Relaxed surfaces of SrNi4O8 (R-3m)

Miller indices refer to the conventional cell with roughly a = 5.6 Å, c = 17.9 Å. A slab's termination, or an adsorbate's site, needn't be the most stable one. Unless it was free, the lattice is the bulk crystal's, which may come from another functional.

A (01-12) slab (24 Ni, 48 O and 6 Sr atoms), relaxed in r2SCAN with the first 26 atoms held:
78
Lattice="6.7939 0 0 0.0022 11.3242 0 0 0 26.6867" pbc="T T F"
O 1.087 2.833 11.998
O 1.088 8.495 11.998
O 1.066 0.002 12.091
O 1.067 5.664 12.091
Ni 6.65 1.418 12.255
Ni 6.65 4.249 12.255
Ni 6.651 7.08 12.255
Ni 6.652 9.911 12.255
O 5.44 2.834 12.419
O 5.441 8.496 12.419
O 5.419 0.002 12.512
O 5.42 5.665 12.512
O 6.745 1.339 14.121
O 6.746 4.328 14.121
O 6.746 7.001 14.121
O 6.747 9.991 14.121
Sr 2.072 0.003 14.404
Ni 5.469 0.003 14.404
Ni 5.47 2.834 14.404
Sr 2.073 5.665 14.404
Ni 5.47 5.665 14.404
Ni 5.471 8.496 14.404
O 4.193 1.34 14.688
O 4.194 4.329 14.688
O 4.194 7.002 14.688
O 4.195 9.991 14.688
O 3.3 2.789 7.666
O 3.27 5.597 7.66
O 3.301 8.451 7.666
O 3.271 11.26 7.66
Ni 2.192 1.364 8.013
Ni 2.193 7.027 8.013
Ni 2.209 4.213 8.054
Ni 2.21 9.875 8.054
O 0.974 2.783 8.31
O 0.976 8.445 8.31
O 1.004 5.615 8.353
O 1.005 11.278 8.353
Sr 4.546 2.798 9.811
Sr 4.547 8.46 9.811
O 2.375 4.093 9.936
O 2.376 9.755 9.936
O 2.314 1.439 10.01
O 2.315 7.101 10.01
Ni 1.072 2.8 10.149
Ni 1.073 8.462 10.149
Ni 1.098 5.644 10.181
Ni 1.099 11.306 10.181
O 6.567 1.481 10.407
O 6.623 4.204 10.384
O 6.568 7.144 10.407
O 6.624 9.866 10.384
O 5.502 0.004 16.313
O 5.503 5.666 16.313
O 5.469 2.834 16.418
O 5.47 8.497 16.418
Ni 4.253 1.414 16.55
Ni 4.253 4.256 16.549
Ni 4.254 7.076 16.55
Ni 4.254 9.918 16.549
O 3.036 0.004 16.691
O 3.045 2.835 16.663
O 3.037 5.666 16.691
O 3.046 8.498 16.663
O 4.27 1.427 18.439
O 4.274 4.243 18.439
O 4.272 7.089 18.439
O 4.275 9.906 18.439
Sr 6.671 2.838 18.536
Sr 6.672 8.5 18.536
Ni 2.982 0.004 18.676
Ni 3.011 2.836 18.663
Ni 2.983 5.666 18.676
Ni 3.013 8.498 18.663
O 1.849 1.442 18.999
O 1.853 4.229 19.012
O 1.85 7.104 18.999
O 1.854 9.891 19.012

A (01-18) slab (48 Ni, 96 O and 12 Sr atoms, net moment 2 μB), relaxed in r2SCAN:
156
Lattice="11.3242 0 0 5.6629 14.3707 0 0 0 27.5929" pbc="T T F"
O 7.035 11.838 8.339
O 9.822 11.832 8.338
O 12.704 11.815 8.344
O 15.481 11.805 8.346
Ni 14.096 10.637 8.828
Ni 5.606 10.726 8.833
Ni 8.432 10.669 8.813
Ni 11.252 10.725 8.825
Sr 5.746 4.871 9.018
Sr 11.512 4.856 9.021
O 4.425 6.76 9.048
O 12.638 6.833 8.953
O 6.922 6.89 8.983
Ni 5.642 8.033 8.979
Ni 11.331 8.025 8.972
O 10.143 6.793 9.1
O 4.316 9.443 9.106
O 12.565 9.473 9.132
O 6.937 9.525 9.212
O 9.93 9.5 9.16
O 5.579 14.055 9.25
O 11.248 14.055 9.249
O 8.435 14.037 9.268
O 14.098 14.025 9.266
Ni 7.018 12.946 9.807
Ni 9.836 12.938 9.824
Ni 12.682 12.936 9.806
Ni 15.497 12.93 9.824
O 4.137 1.924 10.206
O 9.794 1.92 10.205
O 1.164 2.054 10.164
O 6.829 2.051 10.164
O 5.606 11.886 10.439
O 8.42 11.89 10.444
O 11.267 11.884 10.437
O 14.083 11.872 10.446
Sr 14.14 7.819 10.545
Sr 8.487 7.897 10.576
Ni 2.717 0.808 10.735
Ni 5.55 0.824 10.731
Ni 8.378 0.804 10.733
Ni 11.208 0.824 10.731
O 5.495 4.087 11.244
O 11.157 4.087 11.244
O 2.67 4.154 11.221
O 8.334 4.154 11.22
O 6.956 14.104 11.308
O 12.62 14.099 11.304
O 9.931 14.004 11.359
O 15.592 13.999 11.356
Ni 1.256 3.014 11.745
Ni 4.086 3 11.748
Ni 6.92 3.014 11.742
Ni 9.747 3.001 11.745
O 2.667 1.894 12.263
O 5.515 1.889 12.28
O 8.328 1.894 12.262
O 11.174 1.888 12.28
O 4.042 6.389 12.28
O 7.028 6.407 12.255
O 9.703 6.396 12.274
O 12.69 6.401 12.262
Ni 2.691 5.224 12.8
Ni 8.353 5.228 12.794
Sr 5.628 12.479 12.832
Sr 11.284 12.478 12.831
Ni 5.524 5.226 12.857
Ni 11.185 5.227 12.856
O 8.38 8.513 13.167
O 14.042 8.508 13.167
O 4.009 3.994 13.323
O 7.02 4.017 13.327
O 9.669 3.998 13.32
O 12.68 4.013 13.331
O 5.544 8.601 13.262
O 11.206 8.6 13.263
Ni 4.128 7.459 13.803
Ni 6.959 7.463 13.791
Ni 9.79 7.46 13.802
Ni 12.621 7.461 13.794
O 2.705 6.319 14.334
O 8.367 6.322 14.33
O 6.893 10.906 14.271
O 9.903 10.924 14.268
O 12.554 10.906 14.269
O 15.566 10.924 14.267
O 5.546 6.411 14.427
O 11.204 6.411 14.428
Ni 8.393 9.695 14.74
Ni 14.055 9.694 14.736
Sr 2.64 2.442 14.762
Sr 8.302 2.443 14.76
Ni 5.558 9.695 14.797
Ni 11.221 9.695 14.798
O 4.218 8.525 15.33
O 6.893 8.521 15.324
O 9.88 8.523 15.33
O 12.556 8.523 15.325
O 5.585 13.028 15.333
O 8.39 13.032 15.313
O 11.246 13.027 15.332
O 14.053 13.032 15.312
Ni 9.823 11.923 15.84
Ni 15.484 11.923 15.839
Ni 6.989 11.905 15.86
Ni 12.651 11.905 15.858
O 3.991 0.916 16.235
O 9.653 0.917 16.233
O 1.302 0.823 16.286
O 6.964 0.824 16.284
O 14.077 10.835 16.35
O 5.56 10.769 16.373
O 8.415 10.835 16.353
O 11.223 10.769 16.373
Ni 8.367 14.098 16.861
Ni 11.201 14.114 16.858
Ni 14.029 14.098 16.859
Ni 16.862 14.115 16.858
Sr 5.575 7.068 17.034
Sr 11.238 7.068 17.034
O 5.505 3.038 17.149
O 11.168 3.038 17.148
O 2.659 3.035 17.157
O 8.321 3.035 17.156
O 7.085 12.88 17.43
O 12.747 12.88 17.428
O 9.776 12.99 17.388
O 15.437 12.99 17.387
Ni 1.244 1.978 17.786
Ni 4.09 1.984 17.769
Ni 6.906 1.978 17.785
Ni 9.752 1.984 17.768
O 2.679 0.864 18.343
O 5.489 0.886 18.324
O 8.341 0.864 18.342
O 11.15 0.886 18.323
O 7.013 5.418 18.417
O 12.675 5.418 18.419
O 3.984 5.441 18.463
O 9.646 5.441 18.462
O 7.222 8.109 18.545
O 12.885 8.11 18.546
Ni 2.755 6.885 18.632
Ni 8.416 6.884 18.63
O 4.058 8.085 18.612
O 9.72 8.085 18.611
Sr 8.542 10.046 18.592
Sr 14.205 10.047 18.589
Ni 2.672 4.191 18.766
Ni 8.334 4.191 18.765
Ni 5.511 4.265 18.774
Ni 11.173 4.264 18.774
O 1.23 3.09 19.254
O 4.112 3.099 19.251
O 6.893 3.09 19.254
O 9.774 3.099 19.25
